Relaxed point defects in Hf3Si21N32 (P-6)

Each is one defect in a periodic cell, named by the atoms that it adds and removes. Nearby atoms may have rearranged, and its site needn't be the most stable one. Unless it was free, the lattice is the bulk crystal's, which may come from another functional.

One Si vacancy (Hf9N96Si62, charge -4), loosely relaxed in r2SCAN:
167
Lattice="0 0 -8.8307 7.6932 -13.325 0 -7.6932 -13.325 0" pbc="T T T"
N -0.372 -22.107 -8.804
Si -1.926 -21.454 -8.822
Si 4.193 -17.499 -8.83
N 4.028 -15.764 -8.828
Si -5.348 -14.763 -8.827
Si 5.337 -14.571 -8.825
Si -2.246 -14.298 -8.826
Hf -1.89 -8.454 -8.776
N 0.868 -24.474 -7.36
N 1.268 -20.221 -7.361
Si -1.42 -18.753 -7.36
Si 1.636 -18.538 -7.361
N 0.041 -17.771 -7.36
N -2.683 -17.549 -7.36
Si -0.109 -16.024 -7.36
N 1.556 -15.493 -7.361
N -6.147 -15.294 -7.36
N 5.367 -13.62 -7.36
N -2.123 -13.372 -7.361
Si 2.689 -12.467 -7.361
Si -5.354 -12.052 -7.36
Si 5.596 -11.831 -7.36
Si -2.442 -11.598 -7.36
N 1.211 -11.643 -7.361
N 3.931 -11.276 -7.36
N -3.985 -11.186 -7.36
Si 3.48 -9.605 -7.36
N -0.06 -8.907 -7.36
N 4.874 -8.541 -7.361
N -3.054 -7.967 -7.361
N 1.783 -6.494 -7.36
Si -1.123 -5.522 -7.361
Si 1.828 -4.811 -7.36
N -2.673 -4.673 -7.361
N 0.161 -4.326 -7.36
Si -0.063 -2.625 -7.361
Si 0.326 -23.735 -5.878
N -0.372 -22.107 -5.918
Si -1.926 -21.454 -5.899
Si 1.102 -21.187 -5.88
N -1.607 -19.695 -5.89
N 2.533 -18.123 -5.886
N -5.067 -17.634 -5.889
Si 4.193 -17.499 -5.892
Si -3.466 -17.021 -5.889
N 4.028 -15.765 -5.892
N -0.875 -15.43 -5.881
N -3.671 -15.305 -5.89
Si 2.428 -15.097 -5.891
Si -5.348 -14.763 -5.894
Si 5.337 -14.571 -5.895
Si -2.246 -14.297 -5.895
N 2.734 -13.415 -5.892
N -5.419 -13.071 -5.885
N 6.322 -11.326 -5.878
N -1.652 -10.954 -5.878
Hf 0.416 -10.58 -5.888
N 2.568 -9.272 -5.885
Hf -1.89 -8.454 -5.946
Hf 1.143 -7.657 -5.886
N -0.951 -6.443 -5.866
N -0.877 -2.162 -5.889
N 2.009 -22.558 -5.699
Si 5.527 -11.866 -4.455
Si -4.597 -9.455 -4.453
N 0.831 -24.528 -4.369
N 1.225 -20.19 -4.407
Si -1.413 -18.763 -4.417
Si 1.625 -18.515 -4.413
N 0.033 -17.758 -4.411
N -2.686 -17.565 -4.415
Si -0.109 -16.016 -4.414
N 1.559 -15.49 -4.417
N -6.145 -15.287 -4.419
N 5.352 -13.634 -4.423
N -2.238 -13.333 -4.42
Si 2.655 -12.48 -4.42
Si -5.44 -12.165 -4.412
N 1.17 -11.679 -4.416
Si -2.45 -11.567 -4.431
N 3.892 -11.288 -4.432
N -4.089 -11.117 -4.393
Si 3.492 -9.61 -4.422
N -0.016 -8.905 -4.398
N -3.139 -8.567 -4.404
N 4.922 -8.581 -4.413
N 1.793 -6.491 -4.417
Si -1.101 -5.485 -4.417
Si 1.835 -4.81 -4.417
N -2.674 -4.674 -4.417
N 0.173 -4.309 -4.408
Si -0.061 -2.61 -4.417
Si 0.075 -23.942 -2.945
N 2.339 -22.369 -2.945
N -0.299 -22.201 -2.946
Si -1.878 -21.489 -2.945
Si 1.123 -21.189 -2.946
N -1.573 -19.724 -2.945
N 2.537 -18.118 -2.945
N -5.068 -17.627 -2.944
Si 4.195 -17.493 -2.945
Si -3.46 -17.032 -2.945
N 4.029 -15.762 -2.945
N -0.876 -15.404 -2.945
N -3.665 -15.32 -2.945
Si 2.429 -15.097 -2.945
Si -5.338 -14.802 -2.945
Si 5.333 -14.566 -2.945
Si -2.266 -14.287 -2.945
N 2.734 -13.415 -2.945
N -5.373 -13.103 -2.945
N 6.213 -11.377 -2.945
N -1.69 -10.959 -2.945
Hf 0.395 -10.597 -2.945
N 2.591 -9.285 -2.945
Hf -1.832 -8.462 -2.946
Hf 1.193 -7.683 -2.945
N -0.995 -6.439 -2.945
N -0.875 -2.149 -2.945
N 0.832 -24.528 -1.521
N 1.225 -20.19 -1.484
Si -1.413 -18.763 -1.473
Si 1.625 -18.515 -1.477
N 0.034 -17.758 -1.479
N -2.686 -17.565 -1.475
Si -0.109 -16.016 -1.477
N 1.559 -15.49 -1.474
N -6.145 -15.287 -1.472
N 5.352 -13.634 -1.467
N -2.238 -13.333 -1.47
Si 2.655 -12.479 -1.471
Si -5.44 -12.165 -1.478
N 1.17 -11.678 -1.474
Si -2.45 -11.566 -1.459
N 3.892 -11.288 -1.458
N -4.089 -11.117 -1.497
Si 3.492 -9.609 -1.468
N -0.016 -8.904 -1.492
N -3.138 -8.567 -1.488
N 4.922 -8.581 -1.477
N 1.794 -6.492 -1.473
Si -1.101 -5.485 -1.474
Si 1.835 -4.81 -1.473
N -2.674 -4.674 -1.473
N 0.173 -4.309 -1.482
Si -0.061 -2.61 -1.473
Si 5.527 -11.866 -1.436
Si -4.596 -9.455 -1.436
N 2.01 -22.558 -0.191
Si 0.325 -23.735 -0.013
Si 1.103 -21.187 -0.01
N -1.607 -19.695 0
N 2.533 -18.123 -0.005
N -5.067 -17.635 -0.001
Si -3.465 -17.021 -0.002
N -0.875 -15.431 -0.009
N -3.671 -15.305 -0.001
Si 2.428 -15.097 0.001
N 2.734 -13.415 0.001
N -5.419 -13.072 -0.005
N 6.322 -11.326 -0.012
N -1.652 -10.954 -0.012
Hf 0.416 -10.579 -0.003
N 2.568 -9.271 -0.005
Hf 1.143 -7.657 -0.004
N -0.951 -6.443 -0.024
N -0.877 -2.162 -0.002

One Si vacancy (Hf9N96Si62, charge -3, atomic moments summing to 0.7 μB), loosely relaxed in r2SCAN:
167
Lattice="0 0 -8.8307 7.6932 -13.325 0 -7.6932 -13.325 0" pbc="T T T"
N -0.372 -22.122 -8.807
Si -1.928 -21.459 -8.823
N 4.025 -15.767 -8.828
Si -5.337 -14.769 -8.827
Si 5.33 -14.574 -8.825
N 2.72 -13.417 -8.829
N -5.382 -13.058 -8.827
Hf -1.871 -8.421 -8.781
N 0.853 -24.481 -7.361
N 1.261 -20.23 -7.361
Si -1.418 -18.761 -7.36
Si 1.635 -18.548 -7.361
N 0.04 -17.777 -7.36
N -2.683 -17.554 -7.36
Si -0.105 -16.033 -7.36
N 1.557 -15.501 -7.361
N -6.148 -15.264 -7.36
N 5.354 -13.623 -7.36
N -2.137 -13.37 -7.36
Si 2.677 -12.47 -7.361
Si -5.421 -12.087 -7.36
Si 5.578 -11.841 -7.36
Si -2.371 -11.617 -7.361
N 1.201 -11.634 -7.361
N 3.92 -11.277 -7.36
N -3.991 -11.165 -7.36
Si 3.474 -9.606 -7.36
N -0.063 -8.894 -7.361
N 4.875 -8.552 -7.36
N -3.049 -8.03 -7.361
N 1.787 -6.482 -7.361
Si -1.118 -5.498 -7.361
Si 1.829 -4.8 -7.36
N -2.674 -4.67 -7.361
N 0.165 -4.31 -7.36
Si -0.063 -2.611 -7.36
Si 0.29 -23.753 -5.873
N -0.372 -22.122 -5.915
Si -1.928 -21.459 -5.898
Si 1.103 -21.197 -5.885
N -1.611 -19.702 -5.89
N 2.532 -18.134 -5.885
N -5.07 -17.618 -5.889
Si 4.188 -17.501 -5.891
Si -3.46 -17.027 -5.887
N 4.025 -15.767 -5.892
N -0.872 -15.43 -5.883
N -3.666 -15.307 -5.889
Si 2.425 -15.103 -5.891
Si -5.337 -14.769 -5.894
Si 5.33 -14.574 -5.896
Si -2.242 -14.308 -5.891
N 2.719 -13.417 -5.893
N -5.382 -13.058 -5.894
N 6.316 -11.339 -5.879
N -1.671 -10.959 -5.89
Hf 0.423 -10.558 -5.889
N 2.557 -9.272 -5.886
Hf -1.872 -8.422 -5.942
Hf 1.149 -7.638 -5.888
N -0.949 -6.428 -5.87
N -0.875 -2.151 -5.889
N 2.031 -22.558 -5.715
Si 5.514 -11.876 -4.453
Si -4.589 -9.434 -4.461
N 0.827 -24.536 -4.372
N 1.224 -20.206 -4.407
Si -1.411 -18.771 -4.416
Si 1.624 -18.528 -4.413
N 0.034 -17.766 -4.412
N -2.684 -17.569 -4.414
Si -0.105 -16.025 -4.414
N 1.559 -15.498 -4.417
N -6.146 -15.26 -4.42
N 5.338 -13.638 -4.423
N -2.233 -13.335 -4.42
Si 2.646 -12.483 -4.42
Si -5.439 -12.156 -4.41
N 1.163 -11.669 -4.422
Si -2.436 -11.575 -4.425
N 3.884 -11.29 -4.432
N -4.079 -11.112 -4.438
Si 3.487 -9.61 -4.422
N -0.012 -8.897 -4.399
N -3.123 -8.565 -4.398
N 4.921 -8.588 -4.413
N 1.798 -6.482 -4.418
Si -1.1 -5.472 -4.414
Si 1.835 -4.799 -4.416
N -2.676 -4.674 -4.417
N 0.175 -4.297 -4.408
Si -0.062 -2.599 -4.417
Si 0.065 -23.951 -2.945
N 2.347 -22.381 -2.945
N -0.3 -22.214 -2.946
Si -1.878 -21.496 -2.945
Si 1.121 -21.199 -2.945
N -1.575 -19.733 -2.945
N 2.536 -18.13 -2.945
N -5.071 -17.611 -2.945
Si 4.19 -17.496 -2.945
Si -3.456 -17.033 -2.945
N 4.027 -15.764 -2.945
N -0.875 -15.408 -2.945
N -3.661 -15.317 -2.945
Si 2.426 -15.102 -2.945
Si -5.331 -14.794 -2.945
Si 5.327 -14.57 -2.945
Si -2.257 -14.294 -2.945
N 2.72 -13.416 -2.946
N -5.347 -13.086 -2.945
N 6.209 -11.391 -2.945
N -1.691 -10.96 -2.945
Hf 0.41 -10.585 -2.945
N 2.582 -9.286 -2.945
Hf -1.808 -8.451 -2.946
Hf 1.199 -7.668 -2.945
N -0.984 -6.433 -2.945
N -0.874 -2.14 -2.945
N 0.827 -24.536 -1.518
N 1.223 -20.206 -1.483
Si -1.411 -18.771 -1.474
Si 1.624 -18.528 -1.477
N 0.034 -17.766 -1.478
N -2.684 -17.569 -1.476
Si -0.105 -16.025 -1.477
N 1.56 -15.499 -1.474
N -6.146 -15.26 -1.47
N 5.339 -13.638 -1.467
N -2.233 -13.335 -1.47
Si 2.646 -12.483 -1.47
Si -5.439 -12.156 -1.48
N 1.163 -11.67 -1.469
Si -2.436 -11.575 -1.465
N 3.884 -11.29 -1.458
N -4.079 -11.112 -1.452
Si 3.487 -9.61 -1.469
N -0.012 -8.897 -1.491
N -3.123 -8.566 -1.493
N 4.921 -8.588 -1.477
N 1.798 -6.481 -1.472
Si -1.1 -5.472 -1.477
Si 1.835 -4.799 -1.473
N -2.675 -4.674 -1.473
N 0.175 -4.297 -1.481
Si -0.062 -2.599 -1.473
Si 5.513 -11.876 -1.437
Si -4.589 -9.434 -1.429
N 2.032 -22.558 -0.174
Si 0.29 -23.753 -0.017
Si 1.103 -21.197 -0.006
N -1.611 -19.702 0
N 2.532 -18.134 -0.005
N -5.07 -17.618 0
Si 4.188 -17.501 0
Si -3.46 -17.027 -0.003
N -0.872 -15.43 -0.007
N -3.666 -15.307 -0.001
Si 2.425 -15.103 0.001
Si -2.241 -14.308 0
N 6.316 -11.339 -0.011
N -1.671 -10.959 -0.001
Hf 0.423 -10.558 -0.002
N 2.558 -9.271 -0.004
Hf 1.149 -7.638 -0.003
N -0.948 -6.428 -0.021
N -0.875 -2.151 -0.001

One interstitial N atom (Hf9N97Si63, charge +1), loosely relaxed in r2SCAN:
169
Lattice="0 0 -8.8307 7.6932 -13.325 0 -7.6932 -13.325 0" pbc="T T T"
N 2.359 -22.262 -8.824
N -0.329 -22.195 -8.828
Si 1.054 -21.146 -8.828
N -5.071 -17.59 -8.826
N -0.918 -6.459 -8.829
N 0.869 -24.385 -7.36
N 1.157 -20.204 -7.36
Si -1.444 -18.763 -7.36
Si 1.587 -18.511 -7.36
N -0.001 -17.76 -7.36
N -2.694 -17.544 -7.36
Si -0.149 -16.01 -7.361
N 1.536 -15.53 -7.36
N -6.167 -15.225 -7.36
N 5.3 -13.704 -7.36
N -2.255 -13.288 -7.36
Si 2.667 -12.555 -7.36
Si -5.42 -12.093 -7.36
Si 5.492 -11.975 -7.36
N 1.186 -11.707 -7.36
Si -2.416 -11.541 -7.36
N 3.892 -11.347 -7.36
N -4.065 -11.031 -7.36
Si 3.498 -9.67 -7.36
Si -4.496 -9.352 -7.36
N 0.011 -9.001 -7.363
N 4.918 -8.633 -7.361
N -3.012 -8.529 -7.361
N 1.83 -6.485 -7.361
Si -1.084 -5.482 -7.36
Si 1.849 -4.783 -7.36
N -2.681 -4.738 -7.36
N 0.182 -4.31 -7.36
Si -0.061 -2.609 -7.36
Si 0.055 -23.903 -5.89
N 2.359 -22.261 -5.896
N -0.329 -22.195 -5.893
Si -1.91 -21.482 -5.89
Si 1.054 -21.146 -5.892
N -1.613 -19.734 -5.889
N 2.509 -18.169 -5.889
N -5.071 -17.59 -5.893
Si 4.175 -17.558 -5.89
Si -3.461 -16.994 -5.89
N 4.003 -15.826 -5.888
N -0.898 -15.38 -5.886
N -3.682 -15.273 -5.888
Si 2.401 -15.165 -5.888
Si -5.352 -14.747 -5.889
Si 5.306 -14.652 -5.89
Si -2.275 -14.258 -5.884
N 2.707 -13.465 -5.886
N -5.39 -13.018 -5.889
N 6.26 -11.465 -5.89
N -1.647 -10.926 -5.878
Hf 0.469 -10.644 -5.851
N 2.562 -9.358 -5.878
Hf -1.704 -8.464 -5.891
Hf 1.245 -7.652 -5.888
N -0.918 -6.459 -5.891
N -0.885 -2.175 -5.89
N 0.857 -24.385 -4.416
N 1.162 -20.21 -4.418
Si -1.445 -18.763 -4.418
Si 1.588 -18.517 -4.418
N 0.002 -17.764 -4.417
N -2.697 -17.548 -4.418
Si -0.148 -16.013 -4.413
N 1.538 -15.53 -4.412
N -6.165 -15.219 -4.416
N 5.308 -13.7 -4.423
N -2.264 -13.271 -4.415
Si 2.717 -12.598 -4.395
Si -5.435 -12.091 -4.419
Si 5.489 -11.969 -4.421
Si -2.452 -11.523 -4.412
N 3.876 -11.336 -4.418
N -4.095 -11.019 -4.436
Si 3.502 -9.645 -4.407
Si -4.512 -9.342 -4.423
N -0.012 -8.885 -4.423
N 4.932 -8.633 -4.417
N -3.05 -8.471 -4.444
N 1.843 -6.469 -4.432
Si -1.075 -5.464 -4.428
Si 1.855 -4.767 -4.42
N -2.68 -4.745 -4.423
N 0.189 -4.296 -4.422
Si -0.062 -2.596 -4.416
N 1.105 -11.897 -4.198
Si 0.049 -23.903 -2.945
N 2.363 -22.26 -2.945
N -0.327 -22.194 -2.945
Si -1.906 -21.479 -2.944
Si 1.056 -21.147 -2.945
N -1.611 -19.732 -2.945
N 2.514 -18.18 -2.945
N -5.071 -17.589 -2.945
Si 4.184 -17.576 -2.945
Si -3.458 -16.989 -2.945
N 4.019 -15.853 -2.944
N -0.914 -15.401 -2.944
N -3.678 -15.269 -2.945
Si 2.421 -15.191 -2.945
Si -5.346 -14.743 -2.945
Si 5.294 -14.649 -2.945
Si -2.266 -14.25 -2.945
N 2.846 -13.517 -2.945
N -5.388 -13.012 -2.945
N 0.439 -12.43 -2.944
N 6.249 -11.459 -2.945
N -1.783 -10.797 -2.945
Hf 0.274 -10.406 -2.945
N 2.581 -9.296 -2.945
Hf -1.808 -8.334 -2.941
Hf 1.253 -7.604 -2.941
N -0.913 -6.414 -2.945
N -0.885 -2.167 -2.945
N 1.106 -11.897 -1.692
N 0.857 -24.385 -1.474
N 1.162 -20.211 -1.472
Si -1.445 -18.763 -1.472
Si 1.588 -18.517 -1.472
N 0.002 -17.764 -1.472
N -2.697 -17.548 -1.472
Si -0.148 -16.013 -1.477
N 1.538 -15.53 -1.479
N -6.165 -15.218 -1.475
N 5.307 -13.7 -1.467
N -2.264 -13.272 -1.476
Si 2.717 -12.598 -1.494
Si -5.435 -12.091 -1.471
Si 5.489 -11.968 -1.469
Si -2.452 -11.523 -1.477
N 3.877 -11.335 -1.471
N -4.095 -11.019 -1.454
Si 3.502 -9.645 -1.483
Si -4.513 -9.342 -1.466
N -0.011 -8.889 -1.463
N 4.932 -8.633 -1.472
N 1.846 -6.467 -1.457
Si -1.075 -5.465 -1.462
Si 1.855 -4.766 -1.469
N -2.679 -4.745 -1.467
N 0.188 -4.295 -1.467
Si -0.061 -2.596 -1.474
N -3.053 -8.47 -1.445
Si 0.054 -23.903 0
Si -1.91 -21.482 0
N -1.612 -19.734 0
N 2.509 -18.169 -0.001
Si 4.175 -17.558 0
Si -3.46 -16.993 -0.001
N 4.003 -15.827 -0.002
N -0.898 -15.379 -0.005
N -3.683 -15.273 -0.003
Si 2.401 -15.165 -0.002
Si -5.352 -14.748 -0.001
Si 5.305 -14.652 0.001
Si -2.276 -14.257 -0.005
N 2.707 -13.465 -0.004
N -5.39 -13.018 -0.001
N 6.26 -11.465 0.001
N -1.647 -10.926 -0.011
Hf 0.469 -10.647 -0.037
N 2.562 -9.358 -0.012
Hf -1.706 -8.462 -0.003
Hf 1.246 -7.649 -0.006
N -0.885 -2.175 0

One interstitial N atom (Hf9N97Si63, charge +3), loosely relaxed in r2SCAN:
169
Lattice="0 0 -8.8307 7.6932 -13.325 0 -7.6932 -13.325 0" pbc="T T T"
Si 0.106 -23.87 -8.82
N -0.319 -22.181 -8.829
N 2.365 -22.243 -8.826
Si -1.9 -21.471 -8.827
Si 1.057 -21.125 -8.828
Si 4.163 -17.567 -8.829
N -5.09 -17.541 -8.824
Si -3.466 -16.978 -8.829
Si 2.371 -15.197 -8.82
Si -5.356 -14.719 -8.83
Si 5.269 -14.661 -8.785
Si -2.297 -14.252 -8.822
N 6.314 -11.463 -8.815
Hf 0.424 -10.394 -8.761
N 1.182 -11.677 -7.466
N 0.897 -24.361 -7.352
N 1.155 -20.193 -7.357
Si -1.458 -18.758 -7.358
Si 1.575 -18.502 -7.357
N -0.013 -17.755 -7.361
N -2.709 -17.536 -7.359
Si -0.173 -16.012 -7.356
N 1.51 -15.517 -7.356
N -6.18 -15.185 -7.36
N 5.271 -13.684 -7.356
N -2.249 -13.268 -7.362
Si 2.656 -12.533 -7.376
Si -5.397 -12.071 -7.357
Si 5.498 -11.956 -7.351
Si -2.409 -11.522 -7.362
N 3.896 -11.329 -7.38
N -4.048 -11.002 -7.359
Si 3.506 -9.647 -7.362
Si -4.501 -9.332 -7.357
N 0.011 -8.934 -7.371
N 4.928 -8.628 -7.362
N -3.019 -8.483 -7.352
N -2.688 -4.727 -7.357
Si 1.837 -4.718 -7.353
N 0.165 -4.26 -7.363
Si -0.073 -2.555 -7.358
N 1.84 -6.429 -7.336
Si -1.084 -5.447 -7.349
Si 0.075 -23.89 -5.888
N -0.324 -22.189 -5.888
N 2.373 -22.238 -5.887
Si -1.905 -21.474 -5.888
Si 1.055 -21.132 -5.888
N -1.625 -19.727 -5.888
N 2.497 -18.152 -5.888
N -5.09 -17.538 -5.887
Si 4.157 -17.544 -5.888
Si -3.464 -16.973 -5.888
N 3.982 -15.807 -5.887
N -0.916 -15.375 -5.888
N -3.687 -15.253 -5.888
Si 2.378 -15.137 -5.888
Si -5.353 -14.721 -5.888
Si 5.277 -14.635 -5.888
Si -2.279 -14.245 -5.888
N 2.669 -13.435 -5.888
N -5.359 -12.993 -5.888
N 6.278 -11.465 -5.888
N -1.629 -10.901 -5.887
Hf 0.496 -10.679 -5.886
N 2.57 -9.331 -5.887
Hf -1.715 -8.447 -5.888
Hf 1.265 -7.622 -5.888
N -0.904 -6.447 -5.888
N -0.902 -2.134 -5.888
N 0.897 -24.361 -4.423
N 1.156 -20.194 -4.418
Si -1.458 -18.758 -4.417
Si 1.575 -18.503 -4.419
N -0.013 -17.756 -4.416
N -2.709 -17.537 -4.417
Si -0.173 -16.013 -4.421
N 1.509 -15.517 -4.42
N -6.18 -15.185 -4.416
N 5.271 -13.684 -4.419
N -2.248 -13.269 -4.414
Si 2.657 -12.533 -4.4
Si -5.397 -12.071 -4.419
Si 5.498 -11.956 -4.424
Si -2.41 -11.522 -4.413
N 3.896 -11.329 -4.395
N -4.049 -11.002 -4.416
Si 3.506 -9.647 -4.412
Si -4.501 -9.332 -4.418
N 0.012 -8.937 -4.4
N 4.929 -8.628 -4.413
N -3.02 -8.482 -4.423
N 1.84 -6.429 -4.439
Si -1.084 -5.448 -4.426
N -2.688 -4.727 -4.418
Si 1.837 -4.718 -4.422
N 0.165 -4.26 -4.412
Si -0.073 -2.555 -4.418
N 1.183 -11.677 -4.307
Si 0.106 -23.87 -2.955
N -5.09 -17.541 -2.951
Si 2.371 -15.198 -2.956
Si 5.269 -14.661 -2.99
Si -2.297 -14.253 -2.954
N 6.314 -11.463 -2.961
Hf 0.424 -10.397 -3.01
N -0.319 -22.181 -2.947
N 2.365 -22.243 -2.948
Si -1.9 -21.471 -2.948
Si 1.057 -21.125 -2.947
N -1.627 -19.726 -2.945
N 2.497 -18.154 -2.945
Si 4.163 -17.568 -2.946
Si -3.466 -16.978 -2.947
N 3.988 -15.829 -2.943
N -0.923 -15.382 -2.944
N -3.695 -15.258 -2.945
Si -5.357 -14.719 -2.946
N 2.701 -13.484 -2.935
N -5.364 -12.99 -2.944
N -1.644 -10.888 -2.933
N 2.561 -9.317 -2.928
Hf -1.755 -8.361 -2.942
Hf 1.278 -7.541 -2.94
N -0.889 -6.418 -2.944
N -0.896 -2.098 -2.929
N 0.886 -24.36 -1.472
N 1.163 -20.197 -1.472
Si -1.465 -18.763 -1.472
Si 1.575 -18.505 -1.472
N -0.018 -17.768 -1.472
N -2.713 -17.539 -1.472
Si -0.18 -16.033 -1.474
N 1.52 -15.558 -1.473
N -6.174 -15.189 -1.472
N 5.08 -13.627 -1.472
N -2.291 -13.259 -1.473
N 0.16 -13.238 -1.491
Si 3.359 -12.908 -1.472
N 0.589 -12.196 -1.457
Si -5.41 -12.071 -1.472
Si 5.587 -11.842 -1.472
Si -2.444 -11.492 -1.472
N 3.929 -11.314 -1.472
N -4.073 -10.989 -1.472
Si 3.506 -9.624 -1.472
Si -4.514 -9.32 -1.472
N 0.034 -8.887 -1.471
N 4.942 -8.637 -1.472
N -3.04 -8.457 -1.472
N 1.871 -6.404 -1.472
Si -1.078 -5.435 -1.473
N -2.688 -4.733 -1.472
Si 1.846 -4.696 -1.472
N 0.172 -4.255 -1.472
Si -0.066 -2.557 -1.472
N -1.628 -19.726 0
N 2.497 -18.154 0
N 3.988 -15.829 -0.001
N -0.92 -15.378 -0.003
N -3.694 -15.258 -0.001
N 2.701 -13.483 -0.01
N -5.364 -12.99 -0.001
N -1.643 -10.888 -0.012
N 2.561 -9.318 -0.017
Hf -1.755 -8.36 -0.003
Hf 1.278 -7.54 -0.006
N -0.889 -6.418 -0.001
N -0.896 -2.098 -0.016

One interstitial N atom (Hf9N97Si63, charge -1), loosely relaxed in r2SCAN:
169
Lattice="0 0 -8.8307 7.6932 -13.325 0 -7.6932 -13.325 0" pbc="T T T"
Si 0.095 -23.875 -8.825
N -0.3 -22.17 -8.829
N -1.591 -19.704 -8.829
N -3.695 -15.269 -8.827
Si 5.308 -14.639 -8.825
N 2.775 -13.453 -8.827
N -5.39 -13.002 -8.828
N 6.334 -11.48 -8.816
N -1.746 -10.846 -8.805
Hf -1.713 -8.461 -8.825
N -0.945 -6.437 -8.83
N 0.889 -24.352 -7.351
N 1.17 -20.177 -7.359
Si -1.438 -18.736 -7.358
Si 1.59 -18.483 -7.359
N 0.003 -17.729 -7.358
N -2.703 -17.536 -7.358
Si -0.146 -15.975 -7.361
N 1.538 -15.495 -7.36
N -6.177 -15.21 -7.359
N 5.337 -13.693 -7.358
N -2.285 -13.269 -7.36
Si 2.66 -12.514 -7.358
Si -5.419 -12.073 -7.355
Si 5.513 -11.961 -7.359
Si -2.441 -11.505 -7.358
N 3.921 -11.321 -7.366
Si 3.533 -9.636 -7.361
Si -4.487 -9.322 -7.356
N -0.012 -8.889 -7.355
N 4.971 -8.611 -7.357
N -3.027 -8.472 -7.352
N 1.829 -6.485 -7.363
Si -1.09 -5.476 -7.364
Si 1.841 -4.797 -7.36
N -2.686 -4.715 -7.359
N 0.18 -4.303 -7.361
Si -0.066 -2.608 -7.358
N 1.186 -11.709 -7.337
N -4.09 -11.005 -7.342
Si 0.073 -23.88 -5.887
N -0.303 -22.171 -5.887
N 2.373 -22.229 -5.887
Si -1.882 -21.46 -5.887
Si 1.075 -21.12 -5.887
N -1.593 -19.706 -5.887
N 2.509 -18.141 -5.887
N -5.083 -17.591 -5.887
Si 4.18 -17.536 -5.887
Si -3.477 -16.988 -5.887
N 4.006 -15.808 -5.887
N -0.905 -15.358 -5.887
N -3.693 -15.267 -5.887
Si 2.413 -15.12 -5.887
Si -5.362 -14.738 -5.887
Si 5.308 -14.634 -5.887
Si -2.29 -14.237 -5.887
N 2.759 -13.445 -5.888
N -5.393 -13.009 -5.887
N 6.289 -11.456 -5.887
N -1.679 -10.907 -5.888
Hf 0.445 -10.605 -5.884
N 2.625 -9.299 -5.888
Hf -1.709 -8.418 -5.883
Hf 1.253 -7.66 -5.885
N -0.938 -6.424 -5.887
N -0.89 -2.18 -5.887
N 0.888 -24.352 -4.423
N 1.17 -20.177 -4.415
Si -1.438 -18.736 -4.416
Si 1.59 -18.483 -4.416
N 0.003 -17.729 -4.416
N -2.703 -17.536 -4.416
Si -0.146 -15.975 -4.413
N 1.538 -15.495 -4.414
N -6.177 -15.21 -4.415
N 5.337 -13.694 -4.416
N -2.285 -13.268 -4.415
Si 2.662 -12.514 -4.417
Si -5.419 -12.073 -4.42
Si 5.513 -11.961 -4.415
N 1.187 -11.711 -4.437
Si -2.44 -11.504 -4.416
N 3.922 -11.321 -4.408
N -4.09 -11.005 -4.432
Si 3.532 -9.636 -4.414
Si -4.488 -9.322 -4.418
N -0.01 -8.889 -4.417
N 4.97 -8.611 -4.417
N -3.031 -8.471 -4.421
N 1.83 -6.483 -4.41
Si -1.09 -5.477 -4.41
Si 1.842 -4.795 -4.413
N -2.686 -4.715 -4.415
N 0.18 -4.303 -4.413
Si -0.066 -2.608 -4.415
N 6.334 -11.48 -2.958
N -1.747 -10.846 -2.969
Hf -1.713 -8.462 -2.953
Si 0.095 -23.875 -2.949
N -0.3 -22.17 -2.946
N 2.374 -22.237 -2.943
Si -1.882 -21.456 -2.945
Si 1.079 -21.12 -2.943
N -1.591 -19.704 -2.945
N 2.508 -18.143 -2.944
N -5.081 -17.594 -2.941
Si 4.18 -17.541 -2.943
Si -3.477 -16.987 -2.943
N 4.009 -15.813 -2.942
N -0.91 -15.36 -2.943
N -3.695 -15.269 -2.948
Si 2.413 -15.129 -2.943
Si -5.361 -14.733 -2.944
Si 5.308 -14.639 -2.948
Si -2.294 -14.233 -2.938
N 2.775 -13.453 -2.948
N -5.391 -13.002 -2.946
Hf 0.431 -10.672 -2.913
N 2.647 -9.29 -2.944
Hf 1.255 -7.688 -2.94
N -0.945 -6.437 -2.944
N -0.887 -2.176 -2.941
N 0.891 -24.353 -1.472
N -2.717 -21.919 -1.472
N 1.173 -20.177 -1.472
Si -1.438 -18.736 -1.472
Si 1.588 -18.481 -1.472
N 0.002 -17.728 -1.472
N -2.704 -17.536 -1.472
Si -0.144 -15.969 -1.472
N 1.546 -15.51 -1.472
N -6.177 -15.208 -1.472
N 5.318 -13.688 -1.472
N -2.344 -13.271 -1.472
Si 2.876 -12.553 -1.472
Si -5.403 -12.068 -1.472
N 0.182 -12.129 -1.473
Si 5.594 -11.959 -1.472
Si -2.406 -11.503 -1.472
N 1.545 -11.526 -1.472
N 4.036 -11.295 -1.472
N -4.076 -11.002 -1.472
Si 3.549 -9.636 -1.472
Si -4.48 -9.325 -1.472
N 0.003 -8.902 -1.473
N -3.023 -8.47 -1.473
N 1.827 -6.491 -1.472
Si -1.091 -5.486 -1.472
Si 1.84 -4.803 -1.471
N -2.686 -4.72 -1.472
N 0.179 -4.308 -1.471
Si -0.064 -2.613 -1.472
N 2.375 -22.237 0.001
Si -1.881 -21.456 0.001
Si 1.079 -21.12 0
N 2.508 -18.143 0.001
N -5.081 -17.594 -0.001
Si 4.18 -17.54 -0.001
Si -3.477 -16.987 0
N 4.008 -15.813 -0.001
N -0.91 -15.36 -0.001
Si 2.413 -15.128 0
Si -5.361 -14.733 0
Si -2.294 -14.233 -0.005
Hf 0.431 -10.671 -0.033
N 2.648 -9.29 0
Hf 1.256 -7.69 -0.005
N -0.887 -2.176 -0.002
